Relaxed structures: amorphous Zr91Hf9 oxynitride with 50% N

A learned potential made each cell by melting and quenching, and DFT then relaxed it at 0 K.

A cell of the glass, with its volume free (Hf4N32O32Zr36), relaxed in r2SCAN+rVV10:
104
Lattice="11.0565 0 0 0 11.0565 0 0 0 11.0565" pbc="T T T"
O 4.348 3.264 0.078
O 4.795 5.838 0.088
Zr 2.615 10.548 0.617
Zr 0.176 2.189 0.736
Zr 6.402 7.237 0.666
Hf 10.221 9.223 0.731
Zr 0.159 5.542 0.771
N 2.114 6.562 0.83
N 9.758 7.219 0.847
O 9.79 0.326 0.861
O 6.846 3.354 0.865
O 6.898 0.725 1.098
N 9.551 3.294 1.114
N 1.498 3.766 1.135
Hf 3.301 4.744 1.138
O 6.494 9.223 1.391
N 0.971 9.535 1.662
O 3.781 9.416 1.842
N 3.607 1.02 2
Zr 5.439 2.371 2.079
N 7.162 6.419 2.413
Zr 8.337 4.241 2.459
Zr 2.467 7.908 2.452
N 9.139 9.332 2.524
O 0.639 1.383 2.611
N 10.072 5.456 2.667
Hf 7.397 10.489 2.728
N 3.911 3.824 2.878
O 4.251 6.748 2.947
Zr 9.027 7.26 2.94
Zr 2.351 2.369 3.2
Zr 10.607 10.769 3.169
O 6.742 3.298 3.431
O 5.981 0.874 3.531
Zr 4.184 10.712 3.566
N 1.795 6.625 3.896
N 8.796 0.426 4.148
O 6.096 9.411 4.064
Zr 5.988 7.203 4.154
O 9.256 3.36 4.266
Zr 0.107 5.445 4.334
O 2.761 9.319 4.313
Zr 3.367 5.241 4.434
O 1.381 3.816 4.472
O 10.497 7.483 4.607
N 3.219 1.246 4.706
Zr 7.628 2.084 4.843
N 7.912 6.595 4.916
N 0.294 10.109 4.949
N 5.074 5.837 5.438
Zr 1.35 8.044 5.554
Zr 2.053 11.004 5.866
Zr 10.49 3.12 6.023
Zr 9.852 11.046 6.133
O 3.654 3.797 6.238
O 4.329 10.558 6.239
O 6.346 1.081 6.282
O 0.555 1.358 6.264
O 7.014 3.516 6.349
N 10.329 5.164 6.268
O 2.18 6.152 6.338
Zr 9.239 7.508 6.343
Zr 6.325 9.922 6.271
O 6.132 7.939 6.377
Zr 6.959 5.467 6.486
Zr 4.34 1.936 6.605
N 8.984 1.863 6.678
N 8.486 9.567 6.703
N 2.143 9.335 7.069
Zr 3.884 5.549 7.391
N 0.078 7.588 7.358
O 0.595 3.413 7.819
N 2.845 1.063 7.875
Zr 0.58 5.501 7.944
N 8.136 6.735 7.904
Zr 7.295 2.025 8.008
O 4.068 7.647 8.165
N 10.633 10.779 8.182
N 5.724 5.495 8.303
N 5.984 9.819 8.31
Zr 3.826 9.873 8.317
N 5.226 2.581 8.518
Zr 6.234 7.677 8.523
Hf 0.738 9.098 8.546
Zr 0.61 1.504 8.568
Zr 8.635 9.915 8.779
O 2.578 5.573 9.011
N 7.703 0.522 9.509
O 7.748 3.307 9.485
Zr 3.706 1.802 9.715
N 10.735 5.584 9.803
O 10.136 8.756 9.775
O 10.291 2.041 9.929
Zr 9.085 6.811 9.863
N 2.304 9.1 9.941
Zr 5.995 4.293 10.015
Zr 3.247 7.235 10.147
N 7.571 8.559 10.107
N 4.29 11.032 10.23
O 5.019 8.28 10.433
O 1.707 1.195 10.486
O 7.368 5.859 10.562
Zr 6.208 10.259 10.618
Zr 8.346 1.947 11.05

A cell of the glass, with its volume free (Hf3N30O31Zr35), relaxed in r2SCAN+rVV10:
99
Lattice="10.9946 0 0 0 10.9946 0 0 0 10.9946" pbc="T T T"
N 4.643 7.893 0.026
O 5.135 10.903 0.167
Zr 1.056 1.85 0.271
O 2.049 5.893 0.749
Zr 8.578 6.383 0.935
O 2.594 3.297 0.959
Zr 9.201 3.379 0.975
N 10.404 5.401 1.034
N 7.963 9.921 1.171
Zr 7.005 0.742 1.384
Zr 6.171 8.714 1.385
N 2.722 9.158 1.534
O 0.518 0.228 1.635
Zr 3.411 7.214 1.551
O 4.66 5.218 1.811
N 0.028 2.933 2.113
Zr 1.004 4.672 2.234
N 8.426 1.9 2.323
Zr 4.072 3.219 2.487
N 7.576 7.433 2.489
N 5.706 1.879 2.593
N 7.937 4.738 2.613
O 5.015 7.618 2.771
Zr 10.265 1.117 2.931
Zr 1.978 10.465 2.939
N 3.154 1.285 3.095
Zr 6.155 5.875 3.208
N 6.149 9.923 3.269
Zr 7.193 2.96 3.618
N 2.562 3.953 3.798
Zr 8.092 9.05 3.772
O 0.262 5.647 3.899
O 2.652 6.974 3.857
O 5.462 4.095 4.014
O 9.385 10.527 4.008
Zr 4.962 0.552 4.14
O 0.818 9.237 4.224
Zr 9.282 5.344 4.349
N 0.58 0.946 4.491
O 3.33 10.104 4.472
O 9.662 7.474 4.635
Zr 4.509 8.504 4.589
O 9.007 3.292 4.79
Zr 2.148 2.154 4.857
Zr 3.219 5.328 5.125
O 7.446 5.986 5.093
O 4.987 6.533 5.094
Zr 0.836 7.464 5.055
O 6.605 1.747 5.357
N 3.834 1.434 5.831
O 7.961 8.969 5.835
Zr 10.746 10.527 5.79
N 5.428 9.823 5.927
O 2.908 8.292 6.206
O 9.841 5.519 6.437
O 1.742 5.934 6.383
Zr 8.501 2.385 6.528
O 4.411 4.314 6.489
O 1.575 3.053 6.724
Zr 6.093 5.677 6.684
Zr 9.08 7.473 6.707
Hf 3.61 10.282 6.822
N 9.14 0.469 6.882
N 10.863 8.568 6.942
Zr 5.213 2.466 6.951
Zr 7.079 10.48 7.048
N 1.497 0.005 7.178
O 7.024 3.946 7.2
Zr 0.609 4.477 7.838
O 6.967 1.493 7.997
N 7.461 6.639 7.961
N 9.551 3.167 8.103
O 4.7 6.485 8.076
Zr 2.796 7.366 8.058
N 4.467 0.63 8.156
Zr 2.439 1.66 8.298
N 4.043 9.024 8.607
Zr 8.46 4.89 8.685
N 7.173 9.546 8.817
Zr 0.664 9.927 8.782
N 1.921 5.676 9.012
O 10.256 5.789 9.01
N 4.359 3.034 9.168
Zr 5.792 7.913 9.152
Hf 8.989 1.41 9.284
N 1.473 3.123 9.449
O 9.889 10.555 9.593
Zr 5.541 1.373 9.705
N 1.612 8.341 9.668
N 1.931 0.325 9.95
Zr 2.997 4.275 10.115
Zr 0.532 6.619 10.426
Hf 8.557 9.241 10.392
Zr 3.349 9.711 10.542
N 7.445 1.737 10.627
N 10.198 2.2 10.649
O 8.06 4.791 10.657
O 7.237 7.64 10.775
O 9.864 7.813 10.925

A cell of the glass, with its volume free (Hf3N30O29Zr34), relaxed in r2SCAN+rVV10:
96
Lattice="10.8531 0 0 0 10.8531 0 0 0 10.8531" pbc="T T T"
O 10.584 0.48 0.217
N 9.038 5.815 0.153
Zr 0.922 2.257 0.307
O 6.738 7.634 0.479
Zr 4.914 3.332 0.606
N 9.066 2.526 0.718
N 6.46 4.824 0.697
O 4.427 10.144 0.766
Zr 2.686 5.628 0.884
O 4.268 7.153 0.939
N 2.893 1.889 1.024
Zr 8.782 7.953 1.053
O 1.231 4.118 1.368
Zr 8.398 4.294 1.443
O 5.633 1.752 1.503
Hf 1.017 8.557 1.455
Zr 9.409 0.939 2.007
N 3.928 4.497 2.061
Zr 5.72 6.279 2.063
O 8.545 9.851 2.197
N 1.961 7.026 2.385
Zr 4.343 0.547 2.534
N 10.222 7.764 2.453
O 1.887 9.754 2.777
N 0.262 1.701 2.88
Zr 2.358 3.252 2.967
O 7.532 7.098 2.956
N 9.506 4.828 3.111
O 8.415 2.069 3.39
Zr 0.282 6.152 3.517
O 6.515 4.611 3.613
O 4.647 9.581 3.622
N 2.901 1.441 3.823
O 4.579 6.707 3.841
Zr 3.128 8.205 3.859
Zr 8.904 8.744 4
N 5.481 1.19 4.208
Hf 10.097 3.085 4.309
Zr 1.226 0.336 4.469
N 0.94 4.253 4.467
Hf 8.165 5.682 4.481
O 3.436 3.965 4.72
Zr 6.985 2.398 4.831
Zr 5.102 5.094 5.04
N 10.385 9.838 4.951
O 1.672 6.887 5.05
N 9.679 7.032 5.172
O 2.164 9.333 5.32
Zr 5.869 10.286 5.331
N 8.549 3.885 5.565
N 7.703 9.207 5.627
Zr 3.818 1.991 5.663
O 10.548 1.606 5.757
Zr 1.969 4.992 6.114
N 6.734 6.225 6.067
Zr 0.479 8.285 6.133
N 7.442 0.974 6.207
O 4.558 8.7 6.219
N 2.153 0.807 6.349
N 5.619 3.346 6.404
Zr 9.18 10.792 6.458
O 3.86 5.722 6.665
N 4.812 0.484 6.773
Zr 8.197 7.642 7.144
Zr 3.215 10.051 7.173
N 2.513 3.371 7.285
Zr 7.482 4.376 7.26
Zr 5.178 7.18 7.457
O 9.729 8.981 7.582
Zr 1.019 1.949 7.705
O 0.918 6.095 7.691
N 1.437 8.998 7.882
Zr 6.319 1.347 8.106
O 10.149 0.657 8.214
N 8.719 5.856 8.264
Zr 4.212 3.943 8.355
O 5.854 5.244 8.553
N 6.74 7.888 8.639
N 7.631 2.955 8.695
Zr 1.985 7.402 9.03
O 4.383 10.059 9.017
N 3.946 7.381 9.078
O 7.607 0.336 9.219
N 1.753 0.855 9.332
N 4.784 2.25 9.42
N 0.012 3.218 9.35
Zr 10.394 5.248 9.403
Zr 0.263 10.024 9.377
Zr 8.971 1.848 9.614
Zr 7.207 6.096 9.854
O 3.516 4.598 10.134
Zr 3.6 0.697 10.244
Zr 5.024 8.588 10.384
O 1.039 6.284 10.458
O 1.849 8.973 10.488
O 10.128 8.726 10.68

A cell of the glass, with its volume free (Hf3N30O31Zr35), relaxed in r2SCAN+rVV10:
99
Lattice="10.7639 0 0 0 10.7639 0 0 0 10.7639" pbc="T T T"
N 6.054 2.38 0.232
O 0.804 1.367 0.254
N 4.739 5.289 0.295
N 3.311 3.063 0.39
Zr 0.72 5.977 0.363
N 4.758 8.005 0.394
Zr 1.378 10.114 0.353
O 3.359 0.099 0.58
O 6.105 10.4 0.936
Zr 9.115 8.221 1.145
Zr 8.244 4.203 1.438
Zr 1.546 3.059 1.537
Zr 3.607 6.599 1.459
O 2.463 8.586 1.474
Zr 4.948 3.671 1.583
O 8.974 1.372 1.669
Zr 4.457 9.479 1.715
Zr 6.986 1.28 1.839
O 10.229 4.326 1.786
N 10.759 7.293 2.098
N 1.926 5.165 2.172
O 0.496 10.16 2.181
O 7.918 6.036 2.352
O 8.537 9.556 2.629
N 6.927 3.185 2.741
N 4.805 5.452 2.916
N 3.356 2.793 3.061
O 5.723 8.22 3.18
Zr 1.338 8.55 3.241
N 0.678 1.921 3.423
Zr 0.125 5.587 3.36
Zr 9.925 0.342 3.507
O 3.25 10 3.639
O 6.626 0.635 3.769
Hf 6.485 6.259 3.765
O 2.955 7.291 3.807
Zr 3.216 4.674 3.984
Zr 2.724 1.163 4.213
Hf 7.07 9.421 4.154
O 9.49 4.573 4.512
O 0.363 9.782 4.593
O 0.429 7.163 4.792
N 1.326 4.662 4.96
N 9.056 1.82 5.117
Zr 7.135 2.444 5.067
Zr 0.041 2.904 5.13
O 6.807 4.693 5.099
N 7.973 7.415 5.131
O 8.679 10.107 5.229
Zr 3.922 8.211 5.384
N 4.229 1.488 5.647
Zr 9.827 8.414 5.667
N 5.712 9.361 5.698
O 4.095 4.319 5.819
O 5.283 6.738 5.783
O 1.533 1.714 6.035
Zr 8.543 5.252 6.177
Hf 1.063 5.786 6.63
O 6.909 1.105 6.737
Zr 4.995 0.054 6.893
O 2.619 7.086 6.89
N 3.199 9.64 6.882
Zr 3.293 2.781 6.97
Zr 6.785 7.963 7.028
Zr 5.614 4.892 7.096
O 10.571 9.753 7.12
Zr 8.788 0.332 7.247
N 7.414 3.664 7.246
O 10.17 7.003 7.175
N 10.212 4.386 7.348
Zr 1.608 10.699 7.62
O 2.071 4.366 7.786
N 8.236 9.143 7.946
N 7.307 6.171 7.967
O 10.426 1.223 8.328
N 4.774 3.284 8.399
O 4.521 6.064 8.535
N 5.425 8.564 8.55
N 2.461 1.595 8.592
Zr 0.508 3.112 8.7
Zr 3.312 7.957 8.669
O 5.427 0.531 8.91
Zr 6.823 2.417 8.929
Zr 10.199 8.511 8.908
Zr 8.834 5.185 9.133
N 7.963 0.677 9.237
N 1.545 9.237 9.18
Zr 3.245 4.671 9.675
Zr 6.758 9.742 9.694
Zr 3.996 1.545 10.031
N 9.07 3.219 9.959
Zr 5.975 6.657 10.035
N 9.861 6.773 10.08
N 2.411 6.595 10.191
N 1.117 4.121 10.331
Zr 9.549 1.207 10.431
O 7.399 5.201 10.593
N 9.92 9.667 10.616
O 7.438 8.072 10.722

A cell of the glass, with its volume free (Hf4N32O32Zr36), relaxed in r2SCAN+rVV10:
104
Lattice="11.0237 0 0 0 11.0237 0 0 0 11.0237" pbc="T T T"
O 4.422 7.76 0.042
Hf 0.304 9.037 0.087
O 6.835 1.096 0.332
O 5.636 5.21 0.333
N 11.006 4.19 0.417
Zr 4.89 1.584 0.577
N 9.196 2.027 0.824
O 8.277 4.642 0.796
Zr 3.644 5.891 0.939
Zr 6.795 9.021 1.115
O 5.135 10.471 1.099
O 10.889 10.82 1.06
Zr 0.191 6.195 1.229
O 3.354 3.83 1.287
N 7.624 7.128 1.361
N 8.222 10.348 1.625
Zr 1.708 0.564 1.748
N 2.656 9.622 1.841
O 5.894 2.794 1.883
N 1.261 2.536 2.033
N 2.015 6.66 1.996
Zr 6.666 4.66 2.134
N 10.689 8.203 2.145
Zr 10.286 3.193 2.168
O 3.662 1.221 2.513
Zr 7.418 1.398 2.453
O 4.738 5.562 2.717
O 10.124 5.443 2.913
O 5.674 8.715 2.861
Zr 9.882 10.1 2.892
Hf 4.408 10.316 3.086
Zr 8.683 7.029 3.214
Zr 1.651 8.233 3.233
O 9.425 1.082 3.368
Zr 2.862 3.223 3.393
N 7.763 3.216 3.688
O 0.838 10.516 3.685
N 6.108 0.372 3.935
N 7.047 5.92 3.884
Zr 5.191 7.097 4.027
O 10.875 3.207 4.126
N 8.722 8.923 4.241
O 2.049 4.839 4.329
O 4.758 3.075 4.429
N 3.315 7.946 4.606
O 0.646 7.194 4.876
N 3.497 10.633 4.928
Zr 9.154 2.333 5.036
Zr 10.976 5.077 4.95
O 2.506 2.028 5.058
Zr 6.241 4.357 5.054
Zr 7.265 10.159 5.359
Zr 1.478 0.264 5.54
Zr 4.602 1.299 5.461
O 9.265 6.338 5.519
O 5.905 8.349 5.65
N 4.745 5.818 5.697
Zr 2.702 6.251 5.787
Zr 9.965 8.315 5.975
N 8.262 0.795 6.083
N 9.815 3.877 6.274
Hf 3.992 9.174 6.397
O 11.02 1.51 6.474
N 0.053 9.975 6.45
O 5.593 10.74 6.696
N 6.925 4.556 6.905
O 1.202 5.027 6.885
N 8.337 9.276 7.223
Zr 6.08 6.806 7.28
O 4.624 2.27 7.351
Zr 8.834 5.305 7.36
N 2.542 7.717 7.379
N 2.595 10.765 7.462
Zr 9.545 0.247 7.579
Zr 0.243 3.2 7.657
N 10.613 7.482 7.779
Zr 1.197 9.253 8.069
N 5.091 8.448 8.219
Zr 5.665 3.776 8.521
N 4.933 5.649 8.611
N 7.736 6.699 8.638
Zr 6.355 10.192 8.571
Zr 3.311 1.278 8.77
N 10.26 4.677 8.814
O 7.885 0.481 8.949
O 10.014 1.972 8.948
O 1.861 2.741 8.94
Hf 0.586 6.158 9.033
Zr 9.085 8.284 8.996
Zr 3.652 7.183 9.123
O 7.468 4.03 9.476
N 10.334 9.979 9.512
O 4.773 10.993 9.587
O 4.55 2.71 9.941
N 1.991 8.723 9.974
O 7.364 9.186 10.152
Zr 9.28 3.44 10.277
N 2.3 5.593 10.275
N 10.49 7.192 10.513
Zr 7.255 5.99 10.573
Zr 8.832 0.294 10.837
N 2.671 0.887 10.921
Zr 1.871 3.356 11.012
Zr 3.526 9.719 10.987
